Relaxed structures from a DFT study of these cases:
- a 2-atom Au cluster on bare β-Si3N4(0001)
- a single Au adatom on bare β-Si3N4(0001)
- a 3-atom Au cluster on bare β-Si3N4(0001)
- a 4-atom Au cluster on bare β-Si3N4(0001)
- a 5-atom Au cluster on bare β-Si3N4(0001)
- a 6-atom Au cluster on bare β-Si3N4(0001)

They can include metastable forms and reference structures, such as a clean host or a free molecule. Learned potentials proposed many of the starting structures, and made any amorphous part.

A slab (Au3H18N60Si45, net moment 1 μB), relaxed in r2SCAN+rVV10 with the first 60 atoms held:
126
Lattice="13.1581 0 0 -6.5791 11.3953 0 0 0 25.8" pbc="T T F"
H 10.907 0.976 2
H 6.859 1.36 2
H 1.971 1.461 2
H 4.328 4.775 2
H 0.28 5.159 2
H 8.55 5.26 2
H -2.251 8.573 2
H 6.859 8.957 2
H 1.971 9.058 2
H 4.547 1.866 2.36
H -0.658 2.726 2.36
H 9.269 3.005 2.36
H -2.032 5.664 2.36
H 5.922 6.525 2.36
H 2.69 6.803 2.36
H 4.547 9.463 2.36
H -0.657 10.323 2.36
H -3.889 10.601 2.36
N 8.772 0 3.197
Si 10.487 0.212 3.197
Si 7.731 1.379 3.197
Si 1.52 2.207 3.197
N -0.204 2.392 3.197
N 4.609 2.426 3.197
N 8.752 2.779 3.197
N 2.193 3.798 3.197
Si 3.908 4.011 3.197
Si 1.152 5.177 3.197
Si 8.099 6.006 3.197
N -1.97 6.225 3.197
N 6.376 6.19 3.197
N 2.173 6.577 3.197
N -4.386 7.597 3.197
Si -2.672 7.809 3.197
Si 7.731 8.975 3.197
Si 1.52 9.804 3.197
N -0.204 9.989 3.197
N 4.609 10.023 3.197
N -4.406 10.375 3.197
N 4.386 0 4.649
N 10.985 1.02 4.649
N 1.97 1.372 4.649
N 6.782 1.406 4.649
Si 5.059 1.591 4.649
Si -1.152 2.42 4.649
Si 9.251 3.586 4.649
N -2.193 3.798 4.649
N 4.406 4.818 4.649
N 0.203 5.205 4.649
N 8.549 5.171 4.649
Si -1.52 5.39 4.649
Si 5.427 6.218 4.649
Si 2.672 7.384 4.649
N 4.386 7.597 4.649
N -2.173 8.617 4.649
N 1.97 8.969 4.649
N 6.782 9.003 4.649
Si 5.059 9.188 4.649
Si -1.152 10.017 4.649
Si -3.908 11.183 4.649
Si 10.504 0.183 6.072
Si 7.745 1.393 6.072
Si 1.488 2.211 6.073
N -0.234 2.356 6.115
N 4.652 2.424 6.112
N 8.724 2.817 6.109
N 2.181 3.803 6.132
Si 3.914 3.993 6.074
Si 1.147 5.206 6.115
Si 8.069 6.006 6.071
N -1.941 6.213 6.099
N 6.35 6.156 6.107
N 2.173 6.601 6.104
N 8.765 7.599 6.118
Si -2.665 7.783 6.079
Si 7.75 9.009 6.075
Si 1.495 9.801 6.093
N -0.228 9.97 6.118
N 4.659 10.015 6.114
N -4.417 10.426 6.119
N 2.2 11.392 6.119
N 6.808 1.288 7.548
N 2.01 1.448 7.55
N 4.321 4.849 7.539
N 8.587 5.231 7.538
N -2.255 8.635 7.529
N 2.005 9.002 7.539
N 4.385 0.013 7.606
N 10.915 1.009 7.553
Si 5.08 1.597 7.638
Si -1.176 2.395 7.633
Si 9.235 3.605 7.629
N 10.953 3.769 7.556
N 0.218 5.21 7.597
Si -1.533 5.352 7.594
Si 5.432 6.202 7.633
Si 2.724 7.407 7.559
N 4.424 7.605 7.574
N 6.829 8.957 7.554
Si 5.1 9.186 7.633
Si -1.19 10.015 7.6
Si -3.914 11.224 7.644
Si 7.965 1.434 8.776
Si 1.337 2.389 8.792
Si 3.84 3.792 8.775
Si 7.953 6.194 8.787
Si -5.195 9.09 8.808
Si 3.852 11.359 8.794
Si -2.656 7.67 8.899
N -0.249 2.408 9.041
N 4.643 2.427 9.028
N 8.76 2.8 9.027
N -2.183 6.106 8.956
N 6.366 6.199 9.031
N 2.281 6.562 8.979
Si 1.465 9.767 9.004
N -0.23 9.894 9.039
N 4.629 9.977 9.048
Si 1.179 5.287 9.051
N -4.393 10.453 9.057
N 2.183 11.374 9.249
N 2.185 3.818 9.253
N -4.381 7.643 9.283
Au -0.59 8.082 10.053
Au 2.168 8.099 10.478
Au -0.191 5.58 10.889

A slab (Au3H18N60Si45, net moment 3 μB), relaxed in r2SCAN+rVV10 with the first 60 atoms held:
126
Lattice="13.1581 0 0 -6.5791 11.3953 0 0 0 25.8" pbc="T T F"
H 10.907 0.976 2
H 6.859 1.36 2
H 1.971 1.461 2
H 4.328 4.775 2
H 0.28 5.159 2
H 8.55 5.26 2
H -2.251 8.573 2
H 6.859 8.957 2
H 1.971 9.058 2
H 4.547 1.866 2.36
H -0.658 2.726 2.36
H 9.269 3.005 2.36
H -2.032 5.664 2.36
H 5.922 6.525 2.36
H 2.69 6.803 2.36
H 4.547 9.463 2.36
H -0.657 10.323 2.36
H -3.889 10.601 2.36
N 8.772 0 3.197
Si 10.487 0.212 3.197
Si 7.731 1.379 3.197
Si 1.52 2.207 3.197
N -0.204 2.392 3.197
N 4.609 2.426 3.197
N 8.752 2.779 3.197
N 2.193 3.798 3.197
Si 3.908 4.011 3.197
Si 1.152 5.177 3.197
Si 8.099 6.006 3.197
N -1.97 6.225 3.197
N 6.376 6.19 3.197
N 2.173 6.577 3.197
N -4.386 7.597 3.197
Si -2.672 7.809 3.197
Si 7.731 8.975 3.197
Si 1.52 9.804 3.197
N -0.204 9.989 3.197
N 4.609 10.023 3.197
N -4.406 10.375 3.197
N 4.386 0 4.649
N 10.985 1.02 4.649
N 1.97 1.372 4.649
N 6.782 1.406 4.649
Si 5.059 1.591 4.649
Si -1.152 2.42 4.649
Si 9.251 3.586 4.649
N -2.193 3.798 4.649
N 4.406 4.818 4.649
N 0.203 5.205 4.649
N 8.549 5.171 4.649
Si -1.52 5.39 4.649
Si 5.427 6.218 4.649
Si 2.672 7.384 4.649
N 4.386 7.597 4.649
N -2.173 8.617 4.649
N 1.97 8.969 4.649
N 6.782 9.003 4.649
Si 5.059 9.188 4.649
Si -1.152 10.017 4.649
Si -3.908 11.183 4.649
N 8.773 0.007 6.124
Si 10.502 0.194 6.097
Si 7.749 1.409 6.073
Si 1.496 2.203 6.097
N -0.226 2.381 6.106
N 4.658 2.415 6.116
N 8.737 2.826 6.115
N 2.198 3.795 6.124
Si 3.924 3.98 6.073
Si 1.164 5.193 6.073
Si 8.063 6.007 6.073
N -1.924 6.227 6.11
N 6.342 6.154 6.115
N 2.148 6.616 6.109
N 8.766 7.594 6.124
Si -2.664 7.791 6.073
Si 7.739 8.998 6.097
Si 1.499 9.807 6.073
N -0.225 9.948 6.109
N 4.629 10.009 6.106
N -4.404 10.4 6.106
N 0.225 5.101 7.544
N -2.275 8.65 7.544
N 2.049 9.04 7.544
N 4.417 0.005 7.576
N 10.951 1.021 7.552
N 6.831 1.345 7.553
N 1.988 1.401 7.552
Si 5.102 1.585 7.636
Si -1.195 2.445 7.573
Si 9.234 3.627 7.636
N 10.945 3.823 7.576
N 4.328 4.807 7.553
N 8.578 5.244 7.553
Si -1.503 5.399 7.633
Si 5.4 6.184 7.636
Si 2.655 7.394 7.633
N 4.374 7.567 7.576
N 6.798 8.973 7.552
Si 5.059 9.138 7.573
Si -1.152 9.998 7.633
Si -3.864 11.208 7.573
Si 7.977 1.466 8.799
Si 3.859 3.754 8.799
Si 1.385 5.212 8.778
Si 7.9 6.176 8.799
Si -2.758 7.589 8.778
Si 1.372 9.989 8.778
Si 10.561 0.16 9.014
Si 1.437 2.169 9.014
N 4.643 2.378 9.046
N -0.226 2.485 8.99
N 8.777 2.832 9.046
N -1.959 6.222 9.024
N 6.317 6.185 9.046
N 2.17 6.588 9.024
Si 7.738 9.066 9.014
N -0.212 9.981 9.024
N 4.539 9.957 8.99
N -4.314 10.348 8.99
N 8.8 0.019 9.263
N 2.195 3.765 9.263
N 8.742 7.612 9.263
Au 1.619 0.365 10.491
Au 12.032 1.22 10.491
Au 6.085 9.809 10.492

A slab (Au3H18N60Si45, net moment 1 μB), relaxed in r2SCAN+rVV10 with the first 60 atoms held:
126
Lattice="13.1581 0 0 -6.5791 11.3953 0 0 0 25.8" pbc="T T F"
H 10.907 0.976 2
H 6.859 1.36 2
H 1.971 1.461 2
H 4.328 4.775 2
H 0.28 5.159 2
H 8.55 5.26 2
H -2.251 8.573 2
H 6.859 8.957 2
H 1.971 9.058 2
H 4.547 1.866 2.36
H -0.658 2.726 2.36
H 9.269 3.005 2.36
H -2.032 5.664 2.36
H 5.922 6.525 2.36
H 2.69 6.803 2.36
H 4.547 9.463 2.36
H -0.657 10.323 2.36
H -3.889 10.601 2.36
N 8.772 0 3.197
Si 10.487 0.212 3.197
Si 7.731 1.379 3.197
Si 1.52 2.207 3.197
N -0.204 2.392 3.197
N 4.609 2.426 3.197
N 8.752 2.779 3.197
N 2.193 3.798 3.197
Si 3.908 4.011 3.197
Si 1.152 5.177 3.197
Si 8.099 6.006 3.197
N -1.97 6.225 3.197
N 6.376 6.19 3.197
N 2.173 6.577 3.197
N -4.386 7.597 3.197
Si -2.672 7.809 3.197
Si 7.731 8.975 3.197
Si 1.52 9.804 3.197
N -0.204 9.989 3.197
N 4.609 10.023 3.197
N -4.406 10.375 3.197
N 4.386 0 4.649
N 10.985 1.02 4.649
N 1.97 1.372 4.649
N 6.782 1.406 4.649
Si 5.059 1.591 4.649
Si -1.152 2.42 4.649
Si 9.251 3.586 4.649
N -2.193 3.798 4.649
N 4.406 4.818 4.649
N 0.203 5.205 4.649
N 8.549 5.171 4.649
Si -1.52 5.39 4.649
Si 5.427 6.218 4.649
Si 2.672 7.384 4.649
N 4.386 7.597 4.649
N -2.173 8.617 4.649
N 1.97 8.969 4.649
N 6.782 9.003 4.649
Si 5.059 9.188 4.649
Si -1.152 10.017 4.649
Si -3.908 11.183 4.649
N 8.774 0.001 6.12
Si 10.505 0.191 6.074
Si 7.742 1.395 6.064
Si 1.501 2.209 6.076
N -0.23 2.353 6.111
N 4.651 2.414 6.106
N 8.748 2.806 6.116
N 2.193 3.802 6.117
Si 3.929 3.987 6.108
Si 1.17 5.201 6.076
Si 8.071 6.014 6.089
N -1.922 6.207 6.121
N 6.355 6.184 6.101
N 2.152 6.627 6.113
N -4.374 7.598 6.123
Si -2.647 7.779 6.077
Si 7.75 8.999 6.07
Si 1.486 9.805 6.069
N -0.232 9.956 6.114
N 4.661 10.025 6.115
N -4.421 10.416 6.111
N 6.81 1.341 7.533
N 2.037 1.438 7.541
N 6.812 8.91 7.539
N 2.021 9.049 7.542
N 10.887 1.047 7.557
Si 5.039 1.59 7.634
Si -1.136 2.402 7.643
Si 9.279 3.634 7.577
N -2.177 3.793 7.606
N 4.357 4.825 7.551
N 0.254 5.134 7.56
N 8.567 5.216 7.552
Si -1.471 5.379 7.646
Si 5.375 6.222 7.569
Si 2.658 7.414 7.634
N 4.369 7.615 7.573
N -2.234 8.608 7.556
Si 5.087 9.177 7.629
Si -1.177 10.003 7.636
Si -3.911 11.205 7.635
N -2.194 11.384 7.577
Si 7.91 1.418 8.786
Si 1.4 2.408 8.784
Si 1.422 5.259 8.803
Si -2.717 7.558 8.798
Si -5.192 9.025 8.776
Si 1.332 9.944 8.795
Si 3.883 11.365 8.79
N -0.192 2.376 9.024
N 4.625 2.391 9.018
N 8.751 2.81 9.029
Si 4.053 3.927 9.045
Si 7.988 6.009 8.982
N 6.347 6.253 8.97
N 2.155 6.665 9.044
N -0.245 10.013 9.044
N 4.644 9.984 9.043
N -4.388 10.386 9.024
N -1.955 6.171 9.05
N 8.777 0.004 9.265
N 2.243 3.825 9.269
N 8.773 7.571 9.255
Au 8.344 4.226 10.499
Au 5.346 5.161 10.563
Au 7.491 5.895 12.17

A slab (Au3H18N60Si45, net moment 1 μB), relaxed in r2SCAN+rVV10 with the first 60 atoms held:
126
Lattice="13.1581 0 0 -6.5791 11.3953 0 0 0 25.8" pbc="T T F"
H 10.907 0.976 2
H 6.859 1.36 2
H 1.971 1.461 2
H 4.328 4.775 2
H 0.28 5.159 2
H 8.55 5.26 2
H -2.251 8.573 2
H 6.859 8.957 2
H 1.971 9.058 2
H 4.547 1.866 2.36
H -0.658 2.726 2.36
H 9.269 3.005 2.36
H -2.032 5.664 2.36
H 5.922 6.525 2.36
H 2.69 6.803 2.36
H 4.547 9.463 2.36
H -0.657 10.323 2.36
H -3.889 10.601 2.36
N 8.772 0 3.197
Si 10.487 0.212 3.197
Si 7.731 1.379 3.197
Si 1.52 2.207 3.197
N -0.204 2.392 3.197
N 4.609 2.426 3.197
N 8.752 2.779 3.197
N 2.193 3.798 3.197
Si 3.908 4.011 3.197
Si 1.152 5.177 3.197
Si 8.099 6.006 3.197
N -1.97 6.225 3.197
N 6.376 6.19 3.197
N 2.173 6.577 3.197
N -4.386 7.597 3.197
Si -2.672 7.809 3.197
Si 7.731 8.975 3.197
Si 1.52 9.804 3.197
N -0.204 9.989 3.197
N 4.609 10.023 3.197
N -4.406 10.375 3.197
N 4.386 0 4.649
N 10.985 1.02 4.649
N 1.97 1.372 4.649
N 6.782 1.406 4.649
Si 5.059 1.591 4.649
Si -1.152 2.42 4.649
Si 9.251 3.586 4.649
N -2.193 3.798 4.649
N 4.406 4.818 4.649
N 0.203 5.205 4.649
N 8.549 5.171 4.649
Si -1.52 5.39 4.649
Si 5.427 6.218 4.649
Si 2.672 7.384 4.649
N 4.386 7.597 4.649
N -2.173 8.617 4.649
N 1.97 8.969 4.649
N 6.782 9.003 4.649
Si 5.059 9.188 4.649
Si -1.152 10.017 4.649
Si -3.908 11.183 4.649
N 8.774 0.002 6.121
Si 10.504 0.19 6.074
Si 7.742 1.395 6.064
Si 1.501 2.209 6.076
N -0.23 2.353 6.11
N 4.651 2.414 6.106
N 8.748 2.806 6.116
N 2.193 3.802 6.117
Si 3.929 3.987 6.108
Si 1.171 5.201 6.076
Si 8.071 6.015 6.088
N -1.922 6.207 6.121
N 6.355 6.184 6.101
N 2.151 6.627 6.113
N -4.374 7.599 6.123
Si -2.647 7.779 6.077
Si 7.75 8.999 6.071
Si 1.486 9.805 6.069
N -0.232 9.956 6.115
N 4.661 10.025 6.115
N -4.422 10.416 6.111
N 6.81 1.341 7.534
N 2.037 1.438 7.541
N 8.569 5.215 7.548
N 6.812 8.91 7.54
N 2.022 9.05 7.543
N 10.887 1.048 7.556
Si 5.039 1.589 7.634
Si -1.136 2.402 7.642
Si 9.28 3.634 7.577
N -2.176 3.793 7.606
N 4.355 4.826 7.551
N 0.255 5.133 7.56
Si -1.47 5.379 7.646
Si 5.373 6.222 7.569
Si 2.657 7.415 7.634
N 4.369 7.615 7.573
N -2.234 8.607 7.557
Si 5.087 9.177 7.63
Si -1.178 10.003 7.636
Si -3.911 11.205 7.636
N -2.194 11.384 7.577
Si 7.91 1.422 8.787
Si 1.4 2.408 8.784
Si 1.423 5.259 8.803
Si -2.717 7.557 8.8
Si -5.193 9.022 8.779
Si 1.332 9.946 8.795
Si 3.883 11.367 8.79
N -0.192 2.374 9.024
N 4.627 2.391 9.018
N 8.748 2.817 9.031
Si 4.053 3.928 9.046
Si 7.987 6.008 8.976
N 6.346 6.253 8.971
N 2.154 6.666 9.045
N -0.244 10.014 9.044
N 4.643 9.986 9.043
N -4.389 10.384 9.024
N -1.954 6.17 9.051
N 8.776 0.008 9.265
N 2.243 3.825 9.27
N 8.773 7.568 9.259
Au 8.332 4.229 10.504
Au 5.351 5.154 10.565
Au 7.466 5.853 12.214

A slab (Au3H18N60Si45, net moment 1 μB), relaxed in PBEsol with the first 60 atoms held:
126
Lattice="13.1581 0 0 -6.5791 11.3953 0 0 0 25.8" pbc="T T F"
H 10.907 0.976 2
H 6.859 1.36 2
H 1.971 1.461 2
H 4.328 4.775 2
H 0.28 5.159 2
H 8.55 5.26 2
H -2.251 8.573 2
H 6.859 8.957 2
H 1.971 9.058 2
H 4.547 1.866 2.36
H -0.658 2.726 2.36
H 9.269 3.005 2.36
H -2.032 5.664 2.36
H 5.922 6.525 2.36
H 2.69 6.803 2.36
H 4.547 9.463 2.36
H -0.657 10.323 2.36
H -3.889 10.601 2.36
N 8.772 0 3.197
Si 10.487 0.212 3.197
Si 7.731 1.379 3.197
Si 1.52 2.207 3.197
N -0.204 2.392 3.197
N 4.609 2.426 3.197
N 8.752 2.779 3.197
N 2.193 3.798 3.197
Si 3.908 4.011 3.197
Si 1.152 5.177 3.197
Si 8.099 6.006 3.197
N -1.97 6.225 3.197
N 6.376 6.19 3.197
N 2.173 6.577 3.197
N -4.386 7.597 3.197
Si -2.672 7.809 3.197
Si 7.731 8.975 3.197
Si 1.52 9.804 3.197
N -0.204 9.989 3.197
N 4.609 10.023 3.197
N -4.406 10.375 3.197
N 4.386 0 4.649
N 10.985 1.02 4.649
N 1.97 1.372 4.649
N 6.782 1.406 4.649
Si 5.059 1.591 4.649
Si -1.152 2.42 4.649
Si 9.251 3.586 4.649
N -2.193 3.798 4.649
N 4.406 4.818 4.649
N 0.203 5.205 4.649
N 8.549 5.171 4.649
Si -1.52 5.39 4.649
Si 5.427 6.218 4.649
Si 2.672 7.384 4.649
N 4.386 7.597 4.649
N -2.173 8.617 4.649
N 1.97 8.969 4.649
N 6.782 9.003 4.649
Si 5.059 9.188 4.649
Si -1.152 10.017 4.649
Si -3.908 11.183 4.649
Si 10.505 0.188 6.08
Si 7.74 1.389 6.079
Si 1.491 2.209 6.08
N -0.233 2.356 6.121
N 4.65 2.426 6.117
N 8.722 2.815 6.115
N 2.181 3.803 6.147
Si 3.913 3.998 6.082
Si 1.142 5.204 6.124
Si 8.074 6.004 6.078
N -1.941 6.216 6.106
N 6.353 6.154 6.111
N 2.171 6.599 6.109
N 8.764 7.6 6.134
Si -2.666 7.788 6.088
Si 7.745 9.008 6.084
Si 1.5 9.796 6.103
N -0.226 9.97 6.123
N 4.659 10.017 6.121
N -4.419 10.426 6.125
N 2.201 11.391 6.135
N 4.322 4.859 7.547
N 8.6 5.227 7.545
N -2.26 8.645 7.539
N 4.383 0.016 7.616
N 10.915 1.014 7.565
N 6.798 1.28 7.556
N 2.016 1.446 7.559
Si 5.069 1.605 7.647
Si -1.167 2.399 7.644
Si 9.235 3.594 7.638
N 10.954 3.769 7.564
N 0.213 5.209 7.609
Si -1.541 5.357 7.605
Si 5.447 6.206 7.644
Si 2.727 7.396 7.571
N 4.429 7.604 7.58
N 2.01 8.997 7.552
N 6.824 8.956 7.566
Si 5.092 9.191 7.644
Si -1.183 10.02 7.61
Si -3.916 11.215 7.654
Si 7.963 1.429 8.784
Si 1.339 2.392 8.804
Si 3.834 3.797 8.785
Si 7.967 6.199 8.797
Si -5.193 9.088 8.822
Si 3.84 11.357 8.805
Si -2.647 7.683 8.922
N -2.189 6.102 8.984
N 2.304 6.543 9
Si 1.468 9.756 9.026
N -0.254 2.418 9.069
N 4.638 2.426 9.053
N 8.766 2.798 9.051
Si 1.172 5.284 9.069
N 6.373 6.207 9.053
N -0.235 9.892 9.063
N 4.613 9.965 9.076
N -4.389 10.458 9.086
N 2.182 3.82 9.29
N -4.374 7.648 9.32
N 2.174 11.37 9.284
Au -0.573 8.086 10.059
Au 2.147 8.069 10.486
Au -0.204 5.611 10.9

A slab (Au3H18N60Si45, net moment 1 μB), relaxed in rev-vdW-DF2 with the first 60 atoms held:
126
Lattice="13.1581 0 0 -6.5791 11.3953 0 0 0 25.8" pbc="T T F"
H 10.907 0.976 2
H 6.859 1.36 2
H 1.971 1.461 2
H 4.328 4.775 2
H 0.28 5.159 2
H 8.55 5.26 2
H -2.251 8.573 2
H 6.859 8.957 2
H 1.971 9.058 2
H 4.547 1.866 2.36
H -0.658 2.726 2.36
H 9.269 3.005 2.36
H -2.032 5.664 2.36
H 5.922 6.525 2.36
H 2.69 6.803 2.36
H 4.547 9.463 2.36
H -0.657 10.323 2.36
H -3.889 10.601 2.36
N 8.772 0 3.197
Si 10.487 0.212 3.197
Si 7.731 1.379 3.197
Si 1.52 2.207 3.197
N -0.204 2.392 3.197
N 4.609 2.426 3.197
N 8.752 2.779 3.197
N 2.193 3.798 3.197
Si 3.908 4.011 3.197
Si 1.152 5.177 3.197
Si 8.099 6.006 3.197
N -1.97 6.225 3.197
N 6.376 6.19 3.197
N 2.173 6.577 3.197
N -4.386 7.597 3.197
Si -2.672 7.809 3.197
Si 7.731 8.975 3.197
Si 1.52 9.804 3.197
N -0.204 9.989 3.197
N 4.609 10.023 3.197
N -4.406 10.375 3.197
N 4.386 0 4.649
N 10.985 1.02 4.649
N 1.97 1.372 4.649
N 6.782 1.406 4.649
Si 5.059 1.591 4.649
Si -1.152 2.42 4.649
Si 9.251 3.586 4.649
N -2.193 3.798 4.649
N 4.406 4.818 4.649
N 0.203 5.205 4.649
N 8.549 5.171 4.649
Si -1.52 5.39 4.649
Si 5.427 6.218 4.649
Si 2.672 7.384 4.649
N 4.386 7.597 4.649
N -2.173 8.617 4.649
N 1.97 8.969 4.649
N 6.782 9.003 4.649
Si 5.059 9.188 4.649
Si -1.152 10.017 4.649
Si -3.908 11.183 4.649
Si 10.505 0.187 6.086
Si 7.741 1.391 6.085
Si 1.491 2.208 6.086
N -0.234 2.356 6.126
N 4.652 2.424 6.124
N 8.723 2.817 6.121
N 2.18 3.804 6.148
Si 3.914 3.997 6.088
Si 1.141 5.207 6.131
Si 8.072 6.004 6.084
N -1.938 6.214 6.11
N 6.35 6.156 6.118
N 2.171 6.603 6.115
N 8.766 7.6 6.135
Si -2.662 7.789 6.095
Si 7.745 9.009 6.09
Si 1.499 9.794 6.109
N -0.228 9.968 6.13
N 4.659 10.015 6.126
N -4.417 10.427 6.13
N 2.2 11.39 6.134
N 4.385 0.014 7.623
N 10.917 1.011 7.574
N 6.806 1.286 7.569
N 2.012 1.446 7.57
Si 9.232 3.601 7.648
N 10.954 3.769 7.569
N 4.322 4.851 7.561
N 0.215 5.213 7.624
N 8.589 5.23 7.558
Si -1.539 5.358 7.614
Si 2.721 7.398 7.585
N 4.425 7.605 7.591
N -2.253 8.636 7.556
N 2.006 9.001 7.567
N 6.827 8.959 7.577
Si -1.183 10.015 7.623
Si 5.077 1.603 7.658
Si -1.169 2.396 7.652
Si 5.441 6.202 7.655
Si 5.096 9.19 7.653
Si -3.917 11.218 7.664
Si 7.953 1.44 8.821
Si 1.342 2.373 8.838
Si 3.848 3.802 8.82
Si 7.963 6.183 8.833
Si 3.859 11.372 8.84
Si -2.649 7.68 8.947
Si -5.209 9.094 8.856
N -2.202 6.096 8.991
N 2.297 6.548 9.019
Si 1.471 9.764 9.045
N -0.256 2.414 9.082
N 4.643 2.421 9.07
N 8.768 2.807 9.069
Si 1.173 5.284 9.092
N 6.364 6.204 9.072
N -0.232 9.906 9.082
N 4.622 9.968 9.09
N -4.386 10.458 9.1
N 2.184 3.814 9.303
N -4.383 7.647 9.334
N 2.182 11.379 9.297
Au -0.591 8.103 10.136
Au 2.193 8.106 10.539
Au -0.187 5.573 10.961

A slab (Au3H18N60Si45, net moment 1 μB), relaxed in PBEsol with the first 60 atoms held:
126
Lattice="13.1581 0 0 -6.5791 11.3953 0 0 0 25.8" pbc="T T F"
H 10.907 0.976 2
H 6.859 1.36 2
H 1.971 1.461 2
H 4.328 4.775 2
H 0.28 5.159 2
H 8.55 5.26 2
H -2.251 8.573 2
H 6.859 8.957 2
H 1.971 9.058 2
H 4.547 1.866 2.36
H -0.658 2.726 2.36
H 9.269 3.005 2.36
H -2.032 5.664 2.36
H 5.922 6.525 2.36
H 2.69 6.803 2.36
H 4.547 9.463 2.36
H -0.657 10.323 2.36
H -3.889 10.601 2.36
N 8.772 0 3.197
Si 10.487 0.212 3.197
Si 7.731 1.379 3.197
Si 1.52 2.207 3.197
N -0.204 2.392 3.197
N 4.609 2.426 3.197
N 8.752 2.779 3.197
N 2.193 3.798 3.197
Si 3.908 4.011 3.197
Si 1.152 5.177 3.197
Si 8.099 6.006 3.197
N -1.97 6.225 3.197
N 6.376 6.19 3.197
N 2.173 6.577 3.197
N -4.386 7.597 3.197
Si -2.672 7.809 3.197
Si 7.731 8.975 3.197
Si 1.52 9.804 3.197
N -0.204 9.989 3.197
N 4.609 10.023 3.197
N -4.406 10.375 3.197
N 4.386 0 4.649
N 10.985 1.02 4.649
N 1.97 1.372 4.649
N 6.782 1.406 4.649
Si 5.059 1.591 4.649
Si -1.152 2.42 4.649
Si 9.251 3.586 4.649
N -2.193 3.798 4.649
N 4.406 4.818 4.649
N 0.203 5.205 4.649
N 8.549 5.171 4.649
Si -1.52 5.39 4.649
Si 5.427 6.218 4.649
Si 2.672 7.384 4.649
N 4.386 7.597 4.649
N -2.173 8.617 4.649
N 1.97 8.969 4.649
N 6.782 9.003 4.649
Si 5.059 9.188 4.649
Si -1.152 10.017 4.649
Si -3.908 11.183 4.649
N 8.773 0.004 6.142
Si 10.505 0.197 6.083
Si 7.738 1.397 6.074
Si 1.504 2.206 6.084
N -0.228 2.352 6.115
N 4.65 2.416 6.111
N 8.749 2.805 6.122
N 2.192 3.801 6.13
Si 3.928 3.992 6.115
Si 1.166 5.199 6.084
Si 8.075 6.01 6.099
N -1.92 6.207 6.128
N 6.357 6.184 6.107
N 2.15 6.627 6.119
N -4.372 7.597 6.144
Si -2.645 7.782 6.086
Si 7.747 8.995 6.078
Si 1.49 9.805 6.077
N -0.231 9.954 6.12
N 4.66 10.027 6.12
N -4.422 10.414 6.116
N 6.799 1.346 7.546
N 2.049 1.433 7.549
N 6.805 8.898 7.548
N 10.887 1.059 7.568
Si 5.026 1.591 7.642
Si 9.283 3.626 7.588
N -2.172 3.792 7.615
N 4.354 4.832 7.563
N 0.25 5.131 7.571
N 8.574 5.211 7.563
Si 5.381 6.227 7.581
Si 2.656 7.406 7.644
N 4.368 7.615 7.581
N -2.231 8.612 7.569
N 2.03 9.047 7.55
Si 5.079 9.183 7.638
Si -1.168 10.005 7.646
Si -3.912 11.192 7.645
N -2.194 11.38 7.583
Si -1.122 2.407 7.654
Si -1.477 5.384 7.657
Si 7.907 1.411 8.805
Si 1.416 2.414 8.796
Si 1.423 5.262 8.817
Si -2.725 7.556 8.813
Si -5.194 9.012 8.789
Si 1.341 9.944 8.81
Si 3.885 11.368 8.803
N -0.184 2.384 9.047
N 4.583 2.373 9.041
Si 7.996 5.992 9.008
N 6.345 6.261 8.998
N -4.38 10.376 9.047
N 8.761 2.808 9.055
Si 4.056 3.939 9.064
N -1.96 6.162 9.078
N 2.156 6.676 9.074
N -0.243 10.032 9.069
N 4.646 9.979 9.069
N 8.783 0.003 9.301
N 2.25 3.835 9.308
N 8.769 7.562 9.296
Au 8.292 4.184 10.52
Au 5.453 5.08 10.565
Au 7.407 5.7 12.328
